Relaxed structures from a DFT study of the reaction O-H* + AlMe2Cl → O-AlMeCl* + CH4 (first ligand exchange) on hydroxylated α-Al2O3(0001), with 15.3 bridging OH per nm²

They can include metastable forms and reference structures, such as a clean host or a free molecule. Learned potentials proposed many of the starting structures, and made any amorphous part.

A slab (Al50CClH23O84), relaxed in r2SCAN+rVV10 with the first 35 atoms held:
159
Lattice="12.5758 0 0 -6.2879 10.891 0 0 0 22.5" pbc="T T F"
Al 0.001 0 6
Al 8.085 1.556 6
Al 3.594 3.112 6
Al -0.897 4.668 6
Al 7.187 6.224 6
Al 2.696 7.78 6
Al -1.796 9.335 6
O 11.002 0.59 6.137
O 1.299 1.069 6.137
O 3.871 1.453 6.137
O 6.511 2.146 6.137
O 9.383 2.625 6.137
O -0.621 3.009 6.137
O 2.019 3.702 6.137
O 4.892 4.181 6.137
O 7.464 4.565 6.137
O -2.472 5.258 6.137
O 0.401 5.737 6.137
O 2.972 6.121 6.137
O 5.612 6.814 6.137
O -4.091 7.293 6.137
O -1.519 7.677 6.137
O 1.121 8.369 6.137
O 3.994 8.848 6.137
O 6.565 9.233 6.137
O -3.37 9.925 6.137
O -0.498 10.404 6.137
O 2.074 10.789 6.137
Al 5.391 1.038 7.002
Al 0.899 2.594 7.002
Al 8.984 4.149 7.002
Al 4.492 5.705 7.002
Al 0.001 7.261 7.002
Al -4.491 8.817 7.002
Al 3.594 10.373 7.002
Al 2.696 0.52 7.281
Al 10.778 2.074 7.278
Al 6.287 3.631 7.282
Al 1.799 5.185 7.281
Al -2.696 6.742 7.28
Al 5.391 8.299 7.281
Al 0.9 9.857 7.281
O 4.282 0.066 8.285
O 6.79 0.56 8.282
O 9.597 0.934 8.277
O -0.215 1.62 8.278
O 2.299 2.112 8.275
O 5.108 2.488 8.281
O 7.866 3.178 8.281
O 10.377 3.67 8.271
O 0.613 4.048 8.279
O 3.374 4.731 8.287
O 5.887 5.224 8.274
O 8.696 5.6 8.275
O -1.112 6.29 8.282
O 1.399 6.786 8.284
O 4.2 7.152 8.28
O 6.973 7.849 8.271
O -3.084 8.34 8.276
O -0.277 8.712 8.288
O 2.472 9.401 8.282
O 4.993 9.897 8.273
O -4.769 10.27 8.276
Al -0.907 4.661 9.14
Al 7.181 6.227 9.143
Al 2.696 7.784 9.15
Al 8.085 1.557 9.155
Al 3.599 3.099 9.162
Al -1.792 9.337 9.151
Al -6.283 10.887 9.156
Al 5.393 1.04 9.624
Al 0.886 2.579 9.603
Al 8.966 4.152 9.612
Al 4.489 5.703 9.616
Al 0.004 7.267 9.609
Al -4.484 8.826 9.606
Al 3.598 10.382 9.608
O -0.634 3.24 10.445
O 2.2 3.564 10.449
O 5.806 6.717 10.434
O 8.309 7.19 10.443
O 3.815 8.744 10.437
O 6.575 9.469 10.449
O 8.366 0.127 10.46
O 11.19 0.483 10.464
O 1.116 0.965 10.468
O 3.88 1.679 10.479
O 6.689 2.039 10.481
O 9.193 2.525 10.464
O 4.69 4.078 10.475
O 7.452 4.793 10.464
O -2.293 5.154 10.453
O 0.218 5.65 10.48
O 2.941 6.332 10.483
O -1.508 7.899 10.477
O 1.309 8.234 10.514
O -3.17 9.818 10.464
O -0.661 10.291 10.484
Al 1.788 5.113 11.316
Al 2.707 0.526 11.396
Al 10.779 2.077 11.387
Al 6.277 3.647 11.418
Al -2.714 6.747 11.379
Al 5.425 8.318 11.38
Al 0.939 9.854 11.388
Al 12.558 0.024 11.737
Al 8.058 1.593 11.729
Al -0.954 4.699 11.707
Al 7.181 6.258 11.708
Al 2.773 7.8 11.718
Al -1.799 9.354 11.717
Al 3.569 3.173 11.765
O 0.577 4.262 12.524
O 5.998 5.177 12.544
O 4.298 7.364 12.548
O 6.954 0.425 12.62
O 9.601 1.112 12.567
O -0.423 1.554 12.621
O 2.447 2.001 12.613
H 0.338 2.157 12.639
O 5.101 2.695 12.609
O 7.64 3.107 12.63
O -2.059 3.565 12.6
O 3.081 4.678 12.615
O 8.704 5.767 12.55
O -1.362 6.214 12.628
H 4.611 6.443 12.565
H -0.714 6.928 12.632
O 6.81 7.79 12.581
O -2.946 8.239 12.587
H 7.565 8.399 12.608
O -0.253 8.837 12.638
O 2.313 9.319 12.6
O 5.128 9.784 12.575
O -4.756 10.444 12.558
O -2.194 10.868 12.635
H 4.829 0.611 12.663
H 8.375 3.74 12.68
H 3.066 9.933 12.654
O 1.762 6.748 12.923
H 1.023 7.308 13.204
H 7.375 0.174 13.447
H -1.683 3.299 13.442
H 5.366 9.41 13.428
H 9.779 1.351 13.477
H 2.805 1.722 13.459
H 5.295 2.954 13.511
H 0.692 4.37 13.472
H 6.013 5.097 13.502
H 8.854 5.979 13.471
H -2.65 7.977 13.461
H -0.199 9.294 13.483
H -4.595 10.63 13.482
Al 2.655 5.546 14.058
H 0.228 5.248 15.124
C 1.265 4.967 15.344
Cl 4.414 5.835 15.295
H 1.276 3.886 15.527
H 1.506 5.425 16.308
